Relaxed surfaces of PbO (Pbcm)

Miller indices refer to the conventional cell with roughly a = 5.9 Å, b = 5.5 Å, c = 4.8 Å. A slab's termination, or an adsorbate's site, needn't be the most stable one. Unless it was free, the lattice is the bulk crystal's, which may come from another functional.

A (100) slab (8 O and 8 Pb atoms), relaxed in r2SCAN+rVV10:
16
Lattice="4.7062 0 0 0 5.5088 0 0 0 23.0752" pbc="T T F"
Pb 1.177 2.818 7.194
Pb 3.53 5.445 7.194
O 3.53 3.262 7.772
O 1.177 5.001 7.772
O 3.53 0.51 9.338
O 1.177 2.245 9.338
Pb 1.177 0.063 9.919
Pb 3.53 2.692 9.919
Pb 1.177 2.817 13.156
Pb 3.53 5.446 13.156
O 3.53 3.264 13.737
O 1.177 4.999 13.737
O 3.53 0.508 15.303
O 1.177 2.247 15.303
Pb 1.177 0.064 15.881
Pb 3.53 2.691 15.881

A (100) slab with CO added as an adsorbate (1 C, 17 O and 16 Pb atoms), relaxed in r2SCAN+rVV10 with the first 16 atoms held:
34
Lattice="4.7062 5.5088 0 -4.7062 5.5088 0 0 0 23.0752" pbc="T T F"
Pb 1.177 2.818 5.944
Pb -1.177 5.445 5.944
Pb 3.53 5.445 5.944
Pb 1.177 8.327 5.944
O -1.177 3.262 6.522
O -3.53 5.001 6.522
O 1.177 5.001 6.522
O -1.177 8.771 6.522
O 1.177 2.245 8.088
O -1.177 6.019 8.088
O 3.53 6.019 8.088
O 1.177 7.754 8.088
Pb -1.177 2.692 8.669
Pb -3.53 5.572 8.669
Pb 1.177 5.572 8.669
Pb -1.177 8.201 8.669
Pb 1.171 2.801 11.894
Pb -1.177 5.43 11.892
Pb 3.53 5.429 11.893
Pb 1.18 8.309 11.893
O -1.175 3.249 12.47
O -3.528 4.984 12.473
O 1.177 4.984 12.476
O -1.175 8.757 12.473
O 1.179 2.231 14.043
O -1.174 6 14.04
O 3.533 6.002 14.038
O 1.179 7.738 14.04
Pb -1.179 2.679 14.624
Pb -3.534 5.559 14.616
Pb 1.176 5.559 14.617
Pb -1.178 8.183 14.614
C 3.499 5.68 17.443
O 3.486 4.749 18.079

A (100) slab (16 O and 16 Pb atoms), relaxed in HSE06+D4 with the first 16 atoms held:
32
Lattice="4.7062 5.5088 0 -4.7062 5.5088 0 0 0 23.0752" pbc="T T F"
Pb 1.177 2.818 5.944
Pb -1.177 5.445 5.944
Pb 3.53 5.445 5.944
Pb 1.177 8.327 5.944
O -1.177 3.262 6.522
O -3.53 5.001 6.522
O 1.177 5.001 6.522
O -1.177 8.771 6.522
O 1.177 2.245 8.088
O -1.177 6.019 8.088
O 3.53 6.019 8.088
O 1.177 7.754 8.088
Pb -1.177 2.692 8.669
Pb -3.53 5.572 8.669
Pb 1.177 5.572 8.669
Pb -1.177 8.201 8.669
Pb 1.177 2.824 11.852
Pb -1.177 5.44 11.852
Pb 3.53 5.44 11.852
Pb 1.177 8.333 11.852
O -1.177 3.266 12.418
O -3.53 4.998 12.418
O 1.177 4.998 12.418
O -1.177 8.774 12.418
O 1.177 2.245 13.988
O -1.177 6.018 13.988
O 3.53 6.018 13.988
O 1.177 7.754 13.988
Pb -1.177 2.686 14.551
Pb -3.53 5.577 14.551
Pb 1.177 5.577 14.551
Pb -1.177 8.195 14.551

A (100) slab with CO added as an adsorbate (1 C, 17 O and 16 Pb atoms), relaxed in HSE06+D4 with the first 16 atoms held:
34
Lattice="4.7062 5.5088 0 -4.7062 5.5088 0 0 0 23.0752" pbc="T T F"
Pb 1.177 2.818 5.944
Pb -1.177 5.445 5.944
Pb 3.53 5.445 5.944
Pb 1.177 8.327 5.944
O -1.177 3.262 6.522
O -3.53 5.001 6.522
O 1.177 5.001 6.522
O -1.177 8.771 6.522
O 1.177 2.245 8.088
O -1.177 6.019 8.088
O 3.53 6.019 8.088
O 1.177 7.754 8.088
Pb -1.177 2.692 8.669
Pb -3.53 5.572 8.669
Pb 1.177 5.572 8.669
Pb -1.177 8.201 8.669
Pb 1.171 2.814 11.862
Pb -1.177 5.43 11.862
Pb 3.529 5.428 11.862
Pb 1.18 8.324 11.862
O -1.175 3.262 12.429
O -3.528 4.983 12.433
O 1.178 4.983 12.432
O -1.175 8.769 12.432
O 1.179 2.23 13.996
O -1.175 6.014 13.996
O 3.531 6.014 13.993
O 1.179 7.739 13.996
Pb -1.179 2.678 14.569
Pb -3.534 5.571 14.562
Pb 1.177 5.571 14.562
Pb -1.178 8.184 14.56
C 3.492 5.659 17.503
O 3.519 4.709 18.101

A (100) slab with H added as an adsorbate (1 H, 16 O and 16 Pb atoms), relaxed in r2SCAN+rVV10 with the first 16 atoms held:
33
Lattice="4.7062 5.5088 0 -4.7062 5.5088 0 0 0 23.0752" pbc="T T F"
Pb 1.177 2.818 5.944
Pb -1.177 5.445 5.944
Pb 3.53 5.445 5.944
Pb 1.177 8.327 5.944
O -1.177 3.262 6.522
O -3.53 5.001 6.522
O 1.177 5.001 6.522
O -1.177 8.771 6.522
O 1.177 2.245 8.088
O -1.177 6.019 8.088
O 3.53 6.019 8.088
O 1.177 7.754 8.088
Pb -1.177 2.692 8.669
Pb -3.53 5.572 8.669
Pb 1.177 5.572 8.669
Pb -1.177 8.201 8.669
Pb 1.209 8.537 11.735
Pb 1.198 3.038 11.765
Pb 3.566 5.622 11.948
Pb -1.172 5.653 11.941
O -1.209 3.424 12.412
O 1.15 5.143 12.454
O -3.545 5.162 12.536
O -1.201 8.922 12.465
O 1.184 7.797 13.839
O 0.997 2.319 13.961
O 3.503 6.113 14.119
O -1.205 6.152 14.106
Pb -1.36 2.831 14.577
H 1.373 2.951 14.602
Pb -0.886 8.356 14.613
Pb -3.488 5.624 14.713
Pb 1.216 5.617 14.65

A (100) slab with H added as an adsorbate (1 H, 16 O and 16 Pb atoms, net moment 1 μB), relaxed in r2SCAN+rVV10 with the first 16 atoms held:
33
Lattice="4.7062 5.5088 0 -4.7062 5.5088 0 0 0 23.0752" pbc="T T F"
Pb 1.177 2.818 5.944
Pb -1.177 5.445 5.944
Pb 3.53 5.445 5.944
Pb 1.177 8.327 5.944
O -1.177 3.262 6.522
O -3.53 5.001 6.522
O 1.177 5.001 6.522
O -1.177 8.771 6.522
O 1.177 2.245 8.088
O -1.177 6.019 8.088
O 3.53 6.019 8.088
O 1.177 7.754 8.088
Pb -1.177 2.692 8.669
Pb -3.53 5.572 8.669
Pb 1.177 5.572 8.669
Pb -1.177 8.201 8.669
Pb 1.183 2.827 11.882
Pb -1.166 5.449 11.905
Pb 3.534 5.45 11.907
Pb 1.183 8.313 11.889
O -3.525 5.009 12.41
O -1.179 3.266 12.475
O 1.18 4.997 12.499
O -1.166 8.776 12.474
O 1.178 2.244 14.01
O 1.177 7.738 14.039
O -1.202 6.01 14.066
O 3.556 6.009 14.069
Pb -1.167 2.697 14.629
Pb -3.514 5.6 14.609
Pb 1.187 5.566 14.64
Pb -1.164 8.209 14.629
H -3.493 6.336 16.499

A (100) slab with H added as an adsorbate (1 H, 16 O and 16 Pb atoms), relaxed in HSE06+D4 with the first 16 atoms held:
33
Lattice="4.7062 5.5088 0 -4.7062 5.5088 0 0 0 23.0752" pbc="T T F"
Pb 1.177 2.818 5.944
Pb -1.177 5.445 5.944
Pb 3.53 5.445 5.944
Pb 1.177 8.327 5.944
O -1.177 3.262 6.522
O -3.53 5.001 6.522
O 1.177 5.001 6.522
O -1.177 8.771 6.522
O 1.177 2.245 8.088
O -1.177 6.019 8.088
O 3.53 6.019 8.088
O 1.177 7.754 8.088
Pb -1.177 2.692 8.669
Pb -3.53 5.572 8.669
Pb 1.177 5.572 8.669
Pb -1.177 8.201 8.669
Pb 1.139 8.602 11.7
Pb 1.263 2.989 11.836
Pb -1.082 5.602 11.937
Pb 3.492 5.596 11.964
O -1.219 3.412 12.354
O 1.127 5.076 12.545
O -3.617 5.207 12.485
O -1.209 8.911 12.518
O 1.176 7.847 13.743
O 0.977 2.322 14.026
O -1.295 6.081 14.069
O 3.465 6.184 14.102
Pb -1.407 2.884 14.505
H 1.41 2.987 14.59
Pb -3.522 5.624 14.633
Pb -0.819 8.169 14.71
Pb 1.328 5.599 14.758

A (100) slab with H added as an adsorbate (1 H, 16 O and 16 Pb atoms, net moment 1 μB), relaxed in HSE06+D4 with the first 16 atoms held:
33
Lattice="4.7062 5.5088 0 -4.7062 5.5088 0 0 0 23.0752" pbc="T T F"
Pb 1.177 2.818 5.944
Pb -1.177 5.445 5.944
Pb 3.53 5.445 5.944
Pb 1.177 8.327 5.944
O -1.177 3.262 6.522
O -3.53 5.001 6.522
O 1.177 5.001 6.522
O -1.177 8.771 6.522
O 1.177 2.245 8.088
O -1.177 6.019 8.088
O 3.53 6.019 8.088
O 1.177 7.754 8.088
Pb -1.177 2.692 8.669
Pb -3.53 5.572 8.669
Pb 1.177 5.572 8.669
Pb -1.177 8.201 8.669
Pb 1.167 8.54 11.741
Pb 1.215 3.022 11.786
Pb -1.189 5.617 11.922
Pb 3.551 5.588 11.965
O -1.236 3.401 12.381
O 1.13 5.109 12.44
O -3.57 5.139 12.529
O -1.225 8.917 12.499
O 1.171 7.773 13.817
O 0.956 2.335 13.972
O -1.229 6.141 14.045
O 3.479 6.158 14.102
Pb -1.391 2.831 14.53
H 1.403 2.942 14.58
Pb 1.197 5.613 14.628
Pb -3.502 5.64 14.706
Pb -0.863 8.32 14.676
